Relaxed structures from a DFT study of interstitial O near the interface of amorphous Al2O3 on amorphous InGaZn4O7

They can include metastable forms and reference structures, such as a clean host or a free molecule. Learned potentials proposed many of the starting structures, and made any amorphous part.

A periodic cell (Al104Ga22In22O311Zn88, charge -1, net moment 1 μB), relaxed in HSE06:
547
Lattice="11 11 0 -11 11 0 0 0 25.5228" pbc="T T T"
Zn 0.711 1.434 0.113
Zn 3.322 4.411 0.147
Zn 3.606 15.307 0.078
Zn 2.448 17.81 0.127
O -2.434 7.771 0.172
Zn 0.556 12.361 0.175
O 5.545 14.844 0.157
O -2.439 18.704 0.237
Zn 5.067 8.654 0.321
Al -0.407 15.605 0.273
Al -0.377 4.641 0.355
Zn 2.17 7.044 0.429
Zn -0.503 7.944 0.433
Zn -5.909 8.83 0.379
Ga -4.424 11.564 0.404
O -5.653 15.295 0.401
O -3.928 9.788 0.544
Ga 6.643 11.474 0.485
Zn -0.443 18.834 0.468
O 6.982 9.697 0.552
In -3.46 5.872 0.667
O -7.842 8.782 0.727
O 3.193 8.868 0.78
In -3.524 16.758 0.834
O 5.944 7.201 1.363
O -5.017 7.27 1.395
Zn -2.404 13.229 1.441
Zn 8.659 13.28 1.371
O 2.997 16.584 1.44
O 2.893 5.672 1.504
O -7.077 12.783 1.546
O 3.964 12.863 1.651
O -0.498 1.563 1.764
O -0.563 12.554 1.849
O -3.198 3.953 2.047
O -0.176 4.508 2.138
O 0.838 7.651 2.117
In -3.275 8.496 2.085
In 7.723 8.451 2.11
O -4.19 12.344 2.071
O 6.892 12.332 2.089
O -3.276 14.904 2.095
O -0.245 15.521 2.093
O 0.763 18.593 2.158
Zn -6.539 6.547 2.348
In -5.374 14.137 2.271
In 5.762 14.18 2.25
Zn 4.441 6.505 2.379
Zn -8.681 8.837 2.522
Zn 1.309 16.721 2.48
Zn 1.288 5.743 2.635
O -2.41 6.602 2.562
Zn 2.379 8.928 2.627
Zn 10.681 10.883 2.691
O -2.59 17.538 2.654
Zn -0.292 10.908 2.806
Ga -7.94 11.946 2.922
O -1.484 20.349 2.947
O -1.484 9.378 2.956
O -9.335 10.663 2.95
Ga 3.057 11.99 3.018
Zn 0.335 2.784 3.143
O 1.679 10.705 3.057
Zn 0.321 13.84 3.113
O 4.849 4.872 3.333
O 4.903 15.887 3.272
In -2.064 4.828 3.619
Zn -0.536 7.73 3.564
O -7.24 7.916 3.599
O 3.791 7.918 3.631
O -4.068 9.579 3.643
O 6.947 9.59 3.636
Zn -0.504 18.735 3.634
O 2.194 2.431 3.737
O 2.178 13.486 3.75
In -2.088 15.784 3.652
O -6.637 11.004 3.808
O 4.388 11.042 3.837
Zn -4.716 11.607 3.812
Zn 6.308 11.64 3.845
O 5.586 13.546 4.334
Zn 5.295 8.925 4.444
Zn -5.76 8.953 4.415
O -5.527 13.512 4.371
O 1.927 16.482 4.401
O 1.941 5.465 4.478
In 3.42 3.843 4.643
Ga -2.381 10.013 4.596
Ga 8.647 10.02 4.584
In 3.43 14.912 4.569
O -0.789 3.39 4.685
O 10.278 11.185 4.723
O -0.781 14.398 4.691
Zn -5.231 5.722 4.808
O -0.738 11.153 4.804
Zn -5.239 16.702 4.842
O 0.92 8.39 4.884
O 0.923 19.427 4.926
O -1.043 6.31 5.013
Zn -9.93 10.388 5.003
O -1.068 17.314 5.011
Zn 2.605 7.314 5.089
Zn 2.591 18.319 5.064
Zn 1.026 10.34 5.164
O -3.414 5.019 5.276
O -3.354 11.433 5.339
O -3.43 15.98 5.316
O 7.679 11.423 5.359
O -4.661 7.369 5.558
O 6.358 7.358 5.564
In 0.366 4.826 5.748
Zn -6.776 11.49 5.684
Zn 4.243 11.465 5.723
In 0.384 15.853 5.723
O -2.08 8.627 5.771
O -2.06 19.642 5.776
Ga -2.883 6.863 5.894
Zn -1.592 12.539 5.941
Zn 9.42 12.551 5.913
Ga -2.861 17.858 5.892
O 4.63 15.642 6.049
O 4.623 4.631 6.096
O -5.951 9.749 6.18
O 5.085 9.739 6.192
O -8.631 11.197 6.187
O 2.391 11.221 6.221
In -4.58 14.206 6.186
In 6.442 14.222 6.165
In -0.266 7.946 6.606
In -0.255 18.991 6.645
O 1.784 3.562 6.672
O 1.783 14.595 6.675
O 3.241 18.71 6.84
O 3.243 7.729 6.861
Zn -4.406 10.814 6.89
Zn 6.625 10.809 6.905
Zn 1.498 1.637 7.037
O -5.668 12.456 7.008
O 5.362 12.459 7.008
Zn 1.504 12.674 7.028
O 8.186 13.464 7.138
Zn -5.698 8.129 7.205
Zn 5.32 8.129 7.231
O -2.834 13.438 7.152
O 0.549 6.159 7.423
Zn -8.244 9.582 7.431
O 0.549 17.173 7.41
O 0.738 9.438 7.548
Zn 2.752 9.586 7.465
O -0.318 1.445 7.6
O -0.309 12.471 7.61
O -2.27 6.917 7.722
O -2.27 17.919 7.727
O 0.775 20.37 7.695
Zn 4.672 16.136 7.936
Zn 4.677 5.117 7.977
Zn 2.313 6.789 8.246
O -4.755 15.04 8.199
O 6.242 15.054 8.168
Zn 2.304 17.813 8.248
O -4.247 9.675 8.441
Zn -1.304 2.853 8.547
Ga 1.961 3.823 8.524
O -5.401 6.766 8.528
O 5.599 6.757 8.542
O 6.755 9.658 8.451
Ga 1.964 14.843 8.524
Zn -6.775 12.177 8.579
Zn 4.233 12.192 8.572
Zn -1.308 13.863 8.551
Zn 0.036 10.835 8.659
Zn 0.037 21.832 8.678
Zn -3.7 5.636 8.823
Zn -4.011 13.369 8.811
Zn 6.991 13.386 8.795
Zn -3.694 16.63 8.823
O -7.176 10.297 8.918
O 3.833 10.309 8.929
O -8.458 13.108 8.895
O 2.554 13.128 8.896
Zn -0.759 5.724 8.961
Zn -0.751 16.727 8.952
O 3.102 5.114 9.114
In -2.692 8.53 9.116
In 8.316 8.521 9.131
O 3.118 16.125 9.102
O -2.222 4.474 9.342
O -2.214 15.476 9.348
O 0.385 4.002 9.418
O 0.395 15.021 9.428
O -1.503 10.126 9.704
O 9.487 10.128 9.715
O 2.384 7.724 9.877
O -5.325 12.41 9.934
O 5.685 12.419 9.927
O 2.418 18.694 9.908
Zn 5.696 10.25 10.095
Zn -5.301 10.253 10.095
O 8.556 13.048 10.084
O -2.443 13.051 10.087
O -0.529 7.111 10.284
O -9.834 10.974 10.29
O 1.174 10.969 10.267
O -0.529 18.111 10.284
O -3.461 7.109 10.405
Zn -5.48 7.288 10.39
Zn 5.531 7.278 10.405
O -3.458 18.101 10.416
In -8.157 9.611 10.684
In 2.849 9.615 10.696
Ga -2.433 11.378 10.828
Ga 8.552 11.377 10.832
In -8.851 12.692 10.99
In 2.15 12.697 10.98
Ga -2.576 3.685 11.109
Ga 1.107 7.257 11.078
Ga -2.58 14.684 11.116
Ga 1.105 18.257 11.079
Zn 3.474 5.104 11.234
O 4.764 8.845 11.247
O -6.232 8.856 11.243
Zn 3.475 16.116 11.216
Zn 0.405 4.402 11.384
Zn -0.217 9.969 11.404
O -3.829 10.407 11.38
O 7.159 10.404 11.39
Ga -5.6 13.472 11.401
Ga 5.406 13.476 11.395
O -4.397 14.892 11.374
O 6.608 14.896 11.361
Zn 0.404 15.407 11.391
Zn -0.227 20.965 11.409
O -7.301 14.181 11.486
O 3.707 14.189 11.497
Zn -2.013 6.968 11.719
Zn -2.009 17.956 11.726
O -1.401 4.936 11.846
O -7.51 11.313 11.817
O 3.489 11.321 11.82
O -6.05 6.152 11.943
O -1.406 15.934 11.857
O 4.949 6.141 11.951
O 1.203 8.813 12.046
O 1.196 19.813 12.045
O 1.714 5.761 12.064
O 1.713 16.766 12.07
O 0.724 2.659 12.157
O -1.202 11.434 12.171
O 9.779 11.423 12.183
O 0.734 13.663 12.156
O -1.59 8.661 12.651
O -1.594 19.648 12.658
Zn -4.526 5.309 12.777
Zn -4.531 16.297 12.8
O -2.528 2.649 12.904
O -2.54 13.635 12.901
Zn -6.264 7.863 12.978
Zn 4.734 7.851 12.984
Zn -3.252 9.595 13.029
Zn 7.746 9.58 13.033
Ga -0.808 1.97 13.12
O -5.376 12.639 13.142
O 5.637 12.637 13.136
Ga -0.808 12.983 13.125
Al -6.887 11.54 13.419
Al 4.122 11.539 13.421
O -2.993 6.25 13.61
O -3.001 17.239 13.631
Zn 0.024 8.58 13.695
Zn 0.026 19.583 13.699
Zn -1.326 5.293 13.798
Zn -1.329 16.296 13.811
O 3.016 7.535 13.894
O 3.017 18.553 13.893
Al 2.018 6.071 14.047
Al 2.02 17.085 14.033
O -4.65 8.343 14.103
O 6.336 8.319 14.117
Ga -3.883 13.416 14.129
Ga 7.122 13.427 14.122
Zn 1.573 13.704 14.144
Zn -6.686 14.243 14.116
Zn 4.32 14.259 14.079
Zn 1.56 2.712 14.156
O 0.24 6.679 14.246
O 2.744 15.445 14.23
O 2.744 4.435 14.252
O -6.768 10.002 14.349
O 4.228 9.993 14.343
O -7.828 12.667 14.276
O 3.193 12.672 14.282
O 6.196 15.075 14.334
O 0.233 17.68 14.25
O 0.186 1.266 14.437
O -0.425 3.765 14.402
O 0.202 12.255 14.419
O -0.454 14.742 14.392
O -4.817 15.062 14.36
O 7.221 10.619 14.627
O -3.78 10.656 14.617
O 1.241 9.632 14.835
O 1.241 20.644 14.834
Al -3.422 7.33 14.969
Al -8.142 8.94 14.959
Al 2.858 8.927 14.953
Al -3.435 18.318 14.991
Al -5.203 9.78 15.258
Al 5.787 9.758 15.266
Al -10.626 11.013 15.564
Al 0.374 11.006 15.552
O -1.954 7.846 15.84
O -3.208 12.894 15.786
O 7.794 12.878 15.777
O -1.979 18.849 15.87
O 4.356 5.685 16.039
O 1.833 6.006 16.005
O -1.28 10.436 15.965
O 9.725 10.435 15.978
Al -2.869 11.191 15.995
Al 8.126 11.171 15.998
Al 5.905 15.788 16.05
O 4.362 16.709 15.994
O 1.848 17.026 15.99
Al -0.218 3.794 16.12
Al 0.206 6.719 16.068
Al -0.232 14.776 16.11
Al 2.982 15.451 16.132
Al -5.101 15.762 16.08
Al 0.214 17.715 16.076
Al 2.968 4.436 16.17
O -4.169 6.385 16.227
O -6.412 14.232 16.192
O 1.509 14.268 16.243
O 4.612 14.251 16.159
O 1.507 3.256 16.282
O -4.159 17.354 16.253
O -0.886 5.436 16.594
O 3.179 8.427 16.598
O -7.823 8.454 16.61
O -5.664 11.176 16.572
O 5.349 11.163 16.556
O -0.892 16.426 16.579
O -4.633 8.912 16.695
O 6.317 8.873 16.711
O -3.595 4.164 16.959
Al -1.259 8.976 16.967
O 0.936 11.533 17.046
O -3.611 15.139 16.994
Al -1.26 19.975 16.983
O 0.34 8.2 17.076
O -10.058 11.532 17.06
Al 4.866 12.786 17.113
O 0.341 19.203 17.078
O -1.147 2.888 17.233
Al -6.16 12.78 17.162
O -1.136 13.86 17.235
Al 3.513 6.487 17.43
Al 3.51 17.514 17.388
Al -2.448 5.373 17.532
Al 1.644 12.997 17.502
Al 7.971 13.552 17.518
Al -2.466 16.371 17.521
Al 1.631 1.995 17.554
Al -3.035 13.532 17.555
O -3.258 11.024 17.738
O 7.74 10.957 17.733
Al 6.421 7.445 17.817
Al -4.561 7.469 17.784
Al 1.93 8.669 17.846
O 3.305 12.525 17.919
O 3.093 15.747 17.903
Al 1.925 19.691 17.868
O 3.064 4.728 17.956
Al 6.075 10.228 17.984
Al -4.911 10.251 17.981
O -7.712 12.527 17.996
O 6.193 13.335 18.21
O -4.841 13.336 18.266
O -5.97 6.586 18.418
O 5.025 6.549 18.46
O -3.209 6.602 18.562
O 2.428 7.21 18.635
O -3.232 17.568 18.588
O 2.406 18.201 18.609
O -1.51 9.438 18.665
O -1.487 20.427 18.688
O 1.082 2.939 18.938
O -8.796 10.066 18.91
O 2.226 10.053 18.854
O 1.127 13.942 18.888
Al -0.808 3.068 19.089
O -1.837 4.567 19.079
O -4.963 8.824 19.073
O 6.005 8.808 19.095
O -2.191 12.901 19.096
O 8.807 12.873 19.059
Al -0.769 14.071 19.087
O -1.816 15.559 19.056
Al 8.939 11.118 19.241
O -5.915 11.108 19.337
Al -2.05 11.143 19.254
O 5.093 11.122 19.319
Al -7.673 11.354 19.336
Al 3.336 11.363 19.258
Al 2.559 15.173 19.442
Al 2.498 4.193 19.513
Al 5.748 14.081 19.735
Al -5.303 14.07 19.789
O -4.521 4.676 20.026
Al -5.763 5.928 20.047
Al -0.976 8.504 20.048
O 3.954 14.084 20.047
O 1.125 5.317 20.064
Al -2.807 5.625 20.142
Al 5.199 5.913 20.097
O 0.75 8.432 20.148
O -7.109 14.082 20.141
O -4.557 15.655 20.102
O 1.21 16.254 20.072
Al -2.773 16.583 20.142
Al -0.966 19.496 20.081
O 0.759 19.415 20.211
Al 2.038 6.973 20.342
O 10.692 11.244 20.301
O -0.331 11.258 20.27
Al 2.088 17.929 20.324
O -1.623 6.981 20.442
Al 1.182 10.171 20.432
O -1.64 17.975 20.44
Al -9.796 10.152 20.518
O 3.57 5.566 20.642
Al -5.908 8.615 20.55
Al 5.064 8.632 20.581
O -3.247 10.816 20.562
O 7.76 10.813 20.562
O 3.635 16.559 20.607
O 2.45 11.446 20.796
O -0.515 3.041 20.927
O -7.629 8.295 20.918
Al -4.901 11.316 20.868
O -8.493 11.405 20.928
Al 6.105 11.354 20.861
O -0.407 14.026 20.9
O 3.346 8.314 20.988
O -5.07 7.139 21.158
O 5.875 7.14 21.205
O -5.211 13.005 21.204
O 5.87 13.06 21.158
Al 0.52 4.381 21.394
Al 0.7 15.281 21.415
O -1.473 9.183 21.617
Al -0.279 1.447 21.669
O -5.683 9.954 21.658
O 5.309 9.986 21.653
Al -0.286 12.452 21.676
O -1.522 20.141 21.651
Al 4.141 13.674 21.849
Al -6.862 13.581 21.893
O 2.119 3.78 22.026
O -2.61 5.549 22.005
O 2.387 14.679 22.04
O -2.486 16.455 21.984
O 1.845 6.656 22.138
O 1.931 17.61 22.109
Al -1.936 7.297 22.163
Al -2.584 10.477 22.226
Al 8.415 10.481 22.23
Al -1.913 18.231 22.174
O -10.085 10.09 22.445
O 0.958 10.092 22.366
Al 3.243 5.317 22.511
O -1.803 12.133 22.498
O 9.228 12.103 22.531
Al 3.387 16.326 22.502
Al 2.325 11.364 22.594
Al -7.966 8.033 22.69
Al 3.01 8.052 22.759
Al -8.713 11.328 22.783
O 3.946 12.155 22.792
O 4.79 15.079 22.797
O 0.995 1.677 22.93
O 1.03 12.654 22.923
O -6.44 15.03 22.856
O -0.222 4.815 22.958
O -3.313 7.92 23
O -4.163 11.257 23.046
O 6.838 11.314 22.991
O -7.123 12.209 23.033
O 0.227 15.686 23.031
O -6.713 6.826 23.116
Al 5.98 7.123 23.072
Al -4.957 7.184 23.072
O 7.694 7.698 23.118
O 4.222 6.779 23.182
O -0.535 7.5 23.247
O -0.508 18.44 23.226
Al -2.054 4.607 23.351
Al -0.364 9.31 23.361
O -7.689 9.74 23.4
Al -5.898 10.384 23.409
Al 5.064 10.574 23.363
O -3.665 14.276 23.413
O 7.591 14.372 23.4
Al -0.39 20.252 23.414
O 3.277 9.831 23.479
Al 7.898 12.651 23.54
Al -2.846 15.816 23.531
Al -3.111 12.632 23.574
Al 0.877 17.312 23.603
Al 0.83 6.379 23.664
Al 1.499 3.346 23.751
Al 1.553 14.394 23.77
O -1.998 9.937 23.872
O 8.936 9.872 23.887
O 5.797 8.8 24.044
Al 6.075 15.195 23.998
O -4.423 16.598 24.041
O 2.207 5.12 24.078
O -5.18 8.773 24.085
Al -5.225 14.914 24.144
O 2.467 16.154 24.128
O 1.951 18.845 24.143
O -4.428 5.852 24.21
O 1.962 7.865 24.226
Al -3.276 8.899 24.546
Al 7.708 8.796 24.57
O 2.935 13.737 24.75
O 2.749 2.794 24.894
Al -8.881 9.508 24.933
Al 2.126 9.577 24.983
O -5.552 13.329 25.004
O 0.227 3.216 25.066
O -1.966 4.82 25.124
O 0.311 9.528 25.072
O -8.802 11.32 25.086
O 5.039 11.385 25.072
O -2.049 15.807 25.122
O 0.298 20.452 25.112
O -6.052 10.99 25.158
Al -7.226 12.408 25.23
O 0.371 14.179 25.169
O -2.886 12.405 25.279
O 8.01 12.448 25.258
O 0.319 6.189 25.435
O 0.386 17.119 25.396
O 2.164 11.319 25.468
Al 3.604 12.353 25.505
